Relaxed structures: P-3m1 SnSe2(0001) on P63/mmc MoTe2(0001)

7 cells of SnSe2(0001) on 9 of MoTe2(0001), with [1-540] along [11-20]; the film is strained by +4.9% and +4.9% in the plane and −5.1% along its normal. The learned potential PET-MAD placed the film on the substrate, for up to three pairs of terminations. DFT then relaxed up to 6 Å on each side of the interface, with the rest of the substrate held and the rest of the film rigid, and the same atoms of each slab alone.

The interface (36 Mo, 56 Se, 28 Sn and 72 Te atoms), relaxed in r2SCAN+rVV10:
192
Lattice="10.6375 0 0 -5.3187 9.2123 0 0 0 64" pbc="T T F"
Te 1.768 1.024 7.553
Te 5.314 1.024 7.553
Te 8.86 1.024 7.553
Te -0.005 4.094 7.553
Te 3.541 4.094 7.553
Te 7.087 4.094 7.553
Te -1.778 7.165 7.553
Te 1.768 7.165 7.553
Te 5.314 7.165 7.553
Mo -0.007 2.048 9.342
Mo 3.539 2.048 9.342
Mo 7.085 2.048 9.342
Mo -1.78 5.119 9.342
Mo 1.766 5.119 9.342
Mo 5.312 5.119 9.342
Mo -3.553 8.19 9.342
Mo -0.007 8.19 9.342
Mo 3.539 8.19 9.342
Te 1.767 1.024 11.136
Te 5.313 1.024 11.136
Te 8.859 1.024 11.136
Te -0.006 4.094 11.136
Te 3.54 4.094 11.136
Te 7.086 4.094 11.136
Te -1.779 7.165 11.136
Te 1.767 7.165 11.136
Te 5.313 7.165 11.136
Te 0 2.047 14.614
Te 3.546 2.047 14.614
Te 7.092 2.047 14.614
Te -1.773 5.118 14.614
Te 1.773 5.118 14.614
Te 5.319 5.118 14.614
Te -3.546 8.189 14.614
Te 0 8.189 14.614
Te 3.546 8.189 14.614
Mo 1.773 1.024 16.409
Mo 5.319 1.024 16.409
Mo 8.865 1.024 16.409
Mo 0 4.094 16.409
Mo 3.546 4.094 16.409
Mo 7.092 4.094 16.409
Mo -1.773 7.165 16.409
Mo 1.773 7.165 16.409
Mo 5.319 7.165 16.409
Te 0 2.047 18.204
Te 3.546 2.047 18.204
Te 7.092 2.047 18.204
Te -1.773 5.118 18.204
Te 1.773 5.118 18.204
Te 5.319 5.118 18.204
Te -3.546 8.189 18.204
Te 0 8.189 18.204
Te 3.546 8.189 18.204
Te 1.773 1.024 21.734
Te 5.319 1.024 21.734
Te 8.865 1.024 21.734
Te 0 4.094 21.734
Te 3.546 4.094 21.734
Te 7.092 4.094 21.734
Te -1.773 7.165 21.734
Te 1.773 7.165 21.734
Te 5.319 7.165 21.734
Mo 0 2.047 23.529
Mo 3.546 2.047 23.529
Mo 7.092 2.047 23.529
Mo -1.773 5.118 23.529
Mo 1.773 5.118 23.529
Mo 5.319 5.118 23.529
Mo -3.546 8.189 23.529
Mo 0 8.189 23.529
Mo 3.546 8.189 23.529
Te 1.773 1.024 25.324
Te 5.319 1.024 25.324
Te 8.865 1.024 25.324
Te 0 4.094 25.324
Te 3.546 4.094 25.324
Te 7.092 4.094 25.324
Te -1.773 7.165 25.324
Te 1.773 7.165 25.324
Te 5.319 7.165 25.324
Te 0.014 2.044 28.781
Te 3.545 2.035 28.776
Te 7.099 2.043 28.779
Te -1.767 5.112 28.782
Te 1.766 5.12 28.769
Te 5.323 5.097 28.767
Te -3.523 8.177 28.775
Te 0.006 8.198 28.775
Te 3.565 8.192 28.766
Mo 5.338 7.147 30.548
Mo 1.78 1.007 30.573
Mo 5.324 1.031 30.572
Mo 8.881 1.026 30.566
Mo 0.003 4.09 30.573
Mo 3.534 4.085 30.554
Mo 7.098 4.085 30.57
Mo -1.75 7.158 30.574
Mo 1.786 7.178 30.551
Te 1.772 5.14 32.337
Te 5.304 5.098 32.334
Te 3.579 8.182 32.327
Te 0.016 2.04 32.369
Te 3.537 2.046 32.366
Te 7.104 2.042 32.368
Te -1.769 5.112 32.373
Te -3.532 8.159 32.358
Te 0.024 8.202 32.362
Se 1.436 0.346 35.816
Se 5.243 1.637 35.824
Se -1.608 2.959 35.802
Se 2.227 4.254 35.832
Se 6.022 5.623 35.837
Se -0.838 6.903 35.814
Se 2.926 8.214 35.852
Sn 9.796 0.778 37.339
Sn 2.959 2.086 37.342
Sn 6.766 3.398 37.336
Sn -0.091 4.71 37.336
Sn -3.117 7.348 37.344
Sn 0.676 8.663 37.349
Sn 3.718 6.032 37.362
Se 7.519 1.216 38.849
Se 0.667 2.528 38.848
Se 4.491 3.839 38.85
Se -2.36 5.146 38.849
Se 1.423 6.458 38.856
Se 5.235 7.802 38.85
Se -1.604 9.103 38.851
Se 1.437 0.332 41.673
Se 5.236 1.648 41.673
Se -1.602 2.964 41.673
Se 2.197 4.28 41.673
Se 5.996 5.596 41.673
Se -0.842 6.912 41.673
Se 2.957 8.228 41.673
Sn 9.791 0.773 43.185
Sn 2.953 2.089 43.185
Sn 6.752 3.405 43.185
Sn -0.087 4.721 43.185
Sn 3.713 6.037 43.185
Sn -3.126 7.353 43.185
Sn 0.673 8.669 43.185
Se 7.507 1.211 44.698
Se 0.669 2.527 44.698
Se 4.468 3.843 44.698
Se -2.371 5.159 44.698
Se 1.428 6.475 44.698
Se 5.228 7.791 44.698
Se -1.611 9.107 44.698
Se 1.437 0.332 47.572
Se 5.236 1.648 47.572
Se -1.602 2.964 47.572
Se 2.197 4.28 47.572
Se 5.996 5.596 47.572
Se -0.842 6.912 47.572
Se 2.957 8.228 47.572
Sn 9.791 0.773 49.085
Sn 2.953 2.089 49.085
Sn 6.752 3.405 49.085
Sn -0.087 4.721 49.085
Sn 3.713 6.037 49.085
Sn -3.126 7.353 49.085
Sn 0.673 8.669 49.085
Se 7.507 1.211 50.598
Se 0.669 2.527 50.598
Se 4.468 3.843 50.598
Se -2.371 5.159 50.598
Se 1.428 6.475 50.598
Se 5.228 7.791 50.598
Se -1.611 9.107 50.598
Se 1.448 0.355 53.454
Se 5.247 1.672 53.454
Se -1.591 2.988 53.454
Se 2.208 4.304 53.454
Se 6.007 5.62 53.454
Se -0.832 6.936 53.454
Se 2.968 8.252 53.454
Sn 9.8 0.794 54.968
Sn 2.962 2.11 54.968
Sn 6.761 3.426 54.968
Sn -0.078 4.742 54.968
Sn 3.721 6.058 54.968
Sn -3.117 7.374 54.968
Sn 0.682 8.69 54.968
Se 7.513 1.234 56.472
Se 0.675 2.55 56.472
Se 4.474 3.866 56.472
Se -2.365 5.182 56.472
Se 1.434 6.498 56.472
Se 5.234 7.814 56.472
Se -1.605 9.13 56.472

The strained slab of P-3m1 SnSe2(0001) alone (56 Se and 28 Sn atoms), relaxed in r2SCAN+rVV10:
84
Lattice="10.6375 0 0 -5.3187 9.2123 0 0 0 34.56" pbc="T T F"
Se 1.446 0.331 6.951
Se 5.246 1.645 6.954
Se -1.596 2.965 6.953
Se 2.203 4.276 6.952
Se 6.005 5.594 6.952
Se -0.833 6.912 6.953
Se 2.963 8.229 6.951
Sn 9.803 0.768 8.451
Sn 2.966 2.081 8.453
Sn 6.764 3.398 8.453
Sn -0.075 4.715 8.453
Sn 3.724 6.03 8.45
Sn -3.113 7.346 8.453
Sn 0.686 8.662 8.454
Se 7.525 1.206 9.965
Se 0.686 2.522 9.966
Se 4.484 3.84 9.965
Se -2.354 5.154 9.966
Se 1.446 6.469 9.965
Se 5.243 7.786 9.964
Se -1.594 9.101 9.966
Se 1.442 0.328 12.81
Se 5.241 1.644 12.81
Se -1.597 2.96 12.81
Se 2.202 4.276 12.81
Se 6.001 5.592 12.81
Se -0.837 6.908 12.81
Se 2.962 8.224 12.81
Sn 9.796 0.769 14.322
Sn 2.958 2.086 14.322
Sn 6.757 3.402 14.322
Sn -0.081 4.718 14.322
Sn 3.718 6.034 14.322
Sn -3.121 7.35 14.322
Sn 0.678 8.666 14.322
Se 7.512 1.207 15.836
Se 0.674 2.523 15.836
Se 4.473 3.839 15.836
Se -2.366 5.155 15.836
Se 1.433 6.471 15.836
Se 5.233 7.787 15.836
Se -1.606 9.103 15.836
Se 1.442 0.328 18.709
Se 5.241 1.644 18.709
Se -1.597 2.96 18.709
Se 2.202 4.276 18.709
Se 6.001 5.592 18.709
Se -0.837 6.908 18.709
Se 2.962 8.224 18.709
Sn 9.796 0.769 20.222
Sn 2.958 2.086 20.222
Sn 6.757 3.402 20.222
Sn -0.081 4.718 20.222
Sn 3.718 6.034 20.222
Sn -3.121 7.35 20.222
Sn 0.678 8.666 20.222
Se 7.512 1.207 21.735
Se 0.674 2.523 21.735
Se 4.473 3.839 21.735
Se -2.366 5.155 21.735
Se 1.433 6.471 21.735
Se 5.233 7.787 21.735
Se -1.606 9.103 21.735
Se 1.453 0.352 24.591
Se 5.252 1.668 24.591
Se -1.586 2.984 24.591
Se 2.213 4.3 24.591
Se 6.012 5.616 24.591
Se -0.826 6.932 24.591
Se 2.973 8.248 24.591
Sn 9.805 0.79 26.105
Sn 2.967 2.106 26.105
Sn 6.766 3.422 26.105
Sn -0.072 4.738 26.105
Sn 3.727 6.054 26.105
Sn -3.112 7.37 26.105
Sn 0.687 8.686 26.105
Se 7.518 1.23 27.609
Se 0.68 2.546 27.609
Se 4.479 3.862 27.609
Se -2.36 5.178 27.609
Se 1.44 6.495 27.609
Se 5.239 7.811 27.609
Se -1.6 9.127 27.609
